Relaxed structures from a DFT study of the aqueous equilibrium [MoOF(OH)3]⁻ + H2O ⇌ [MoOF(OH)4]²⁻ + H⁺

They can include metastable forms and fragments. Learned potentials proposed many of the starting structures.

A dissolved species (1 F, 2 H, 1 Mo and 4 O atoms, charge -2, doublet), relaxed in B3LYP-D4 in a continuum of water:
8
pbc="F F F"
Mo -0.39 0.114 0.3
F -2.187 -0.734 0.871
O -0.17 -1.547 -0.788
O 1.418 0.621 -0.48
O -1.246 1.492 -0.403
O 0.163 0.113 1.979
H 1.746 1.488 -0.197
H 0.665 -1.547 -1.283

A dissolved species (1 F, 4 H, 1 Mo and 5 O atoms, charge -2, doublet), relaxed in B3LYP-D4 in a continuum of water:
11
pbc="F F F"
Mo 0.202 0.104 -0.392
F -0.587 -0.133 1.559
O 0.631 -0.014 -2.046
O 0.518 -1.905 -0.065
O -0.111 2.07 -0.142
O 1.956 0.487 0.503
O -1.806 -0.125 -0.791
H -2.262 -0.32 0.04
H 2.385 -0.326 0.812
H 0.12 -2.14 0.786
H -1.045 2.302 -0.263

A dissolved species (1 F, 2 H, 1 Mo and 4 O atoms, charge -2, doublet), relaxed in B3LYP-D4 in a continuum of water:
8
pbc="F F F"
Mo -0.152 -0.184 -0.255
F -0.109 -2.237 0.023
O 0.007 1.838 -0.166
O 0.827 -0.136 1.486
O -1.92 -0.201 -0.242
O 0.774 -0.348 -1.752
H -0.397 2.304 -0.914
H 0.97 -1.036 1.82

A dissolved species (1 F, 4 H, 1 Mo and 5 O atoms, charge -2, doublet), relaxed in B3LYP-D4 in a continuum of water:
11
pbc="F F F"
Mo 0.018 0.062 -0.436
F -0.625 -0.14 1.573
O 0.357 -0.105 -2.106
O 0.533 -1.892 -0.034
O -0.494 1.995 -0.267
O 1.782 0.645 0.327
O -1.98 -0.363 -0.698
H -2.374 -0.534 0.169
H 2.304 -0.11 0.638
H 0.218 -2.112 0.855
H 0.26 2.554 -0.022

A dissolved species (1 F, 4 H, 1 Mo and 5 O atoms, charge -2, doublet), relaxed in B3LYP-D4 in a continuum of water:
11
pbc="F F F"
Mo 0.176 -0.111 -0.343
F -0.114 0.715 1.597
O 1.005 1.701 -0.706
O -1.737 0.641 -0.466
O 2.011 -0.639 0.255
O 0.1 -0.67 -1.964
O -0.458 -1.803 0.573
H 0.342 2.404 -0.787
H -1.941 1.05 0.387
H 2.028 -1.497 0.706
H -1.411 -1.791 0.749

A dissolved species with 12 outer waters (1 F, 28 H, 1 Mo and 17 O atoms, charge -2, doublet), relaxed in B3LYP-D4 in a continuum of water:
47
pbc="F F F"
Mo 0.478 -0.373 -0.311
F -0.675 -1.467 1.391
O 1.239 0.357 -1.639
O 1.313 -2.2 -0.376
O -0.633 1.168 0.374
O 1.725 0.05 1.18
O -1.171 -1.076 -1.277
H -1.391 -2.003 -1.066
H 2.222 -0.714 1.529
H 0.754 -2.899 -0.748
H -1.547 1.17 0.037
O -3.36 0.373 -0.576
H -2.628 -0.203 -0.919
H -3.418 0.111 0.368
O 2.321 3.546 -1.832
H 2.639 4.457 -1.911
H 1.768 3.535 -1.004
O -0.927 1.593 3.085
H -0.828 1.447 2.11
H -0.625 0.747 3.478
O 0.035 -0.962 3.871
H -0.578 -1.459 4.432
H -0.19 -1.234 2.945
O 1.63 -1.998 -4.201
H 0.719 -1.619 -4.141
H 1.572 -2.669 -4.896
O 1.867 2.283 2.677
H 0.965 2.252 3.054
H 1.891 1.448 2.137
O 2.752 -2.645 1.823
H 2.192 -2.619 0.998
H 2.139 -2.89 2.532
O 0.755 3.482 0.368
H 0.174 2.68 0.28
H 1.272 3.262 1.174
O -1.604 -3.604 0.156
H -1.276 -2.872 0.734
H -2.54 -3.705 0.385
O -0.876 -0.871 -3.924
H -1.021 -0.951 -2.938
H -1.583 -1.398 -4.324
O -3.05 -0.479 2.114
H -2.774 0.322 2.59
H -2.189 -0.877 1.836
O 0.696 2.799 -3.942
H 1.275 3.097 -3.2
H 0.495 3.608 -4.435

A dissolved species with 12 outer waters (1 F, 28 H, 1 Mo and 17 O atoms, charge -2, doublet), relaxed in B3LYP-D4 in a continuum of water:
47
pbc="F F F"
Mo -0.124 -0.013 -0.261
F -0.512 -0.763 1.773
O 0.272 0.396 -1.868
O 0.965 -1.761 -0.296
O -1.184 1.57 0.292
O 1.435 0.847 0.726
O -1.81 -1.045 -0.605
H -2.558 -0.826 -0.013
H 2.195 0.244 0.759
H 1.24 -2.08 0.581
H -2.095 1.619 -0.068
O 1.322 1.778 3.256
H 1.257 1.002 3.832
H 1.356 1.406 2.333
O -3.864 1.711 -0.774
H -3.649 1.18 -1.572
H -4.085 1.033 -0.097
O -2.441 0.226 3.245
H -2.183 1.175 3.208
H -1.696 -0.208 2.756
O 2.948 -2.888 -3.646
H 2.758 -2.335 -4.418
H 3.147 -2.246 -2.914
O -1.271 2.733 2.721
H -1.247 2.369 1.795
H -0.378 2.498 3.058
O 3.353 -1.23 -1.516
H 2.494 -1.403 -1.046
H 3.266 -0.311 -1.855
O 1.519 -2.149 2.659
H 0.741 -1.579 2.436
H 2.248 -1.525 2.796
O 2.559 3.023 -0.376
H 3.34 3.227 0.159
H 2.122 2.256 0.087
O 2.824 1.335 -2.587
H 1.889 1.05 -2.541
H 2.881 1.995 -1.858
O -2.972 -0.033 -2.814
H -3.65 -0.66 -3.104
H -2.506 -0.486 -2.057
O 0.516 -3.555 -2.283
H 0.634 -2.931 -1.522
H 1.313 -3.397 -2.831
O -4.037 -0.3 1.118
H -3.551 -0.088 1.959
H -4.783 -0.862 1.371
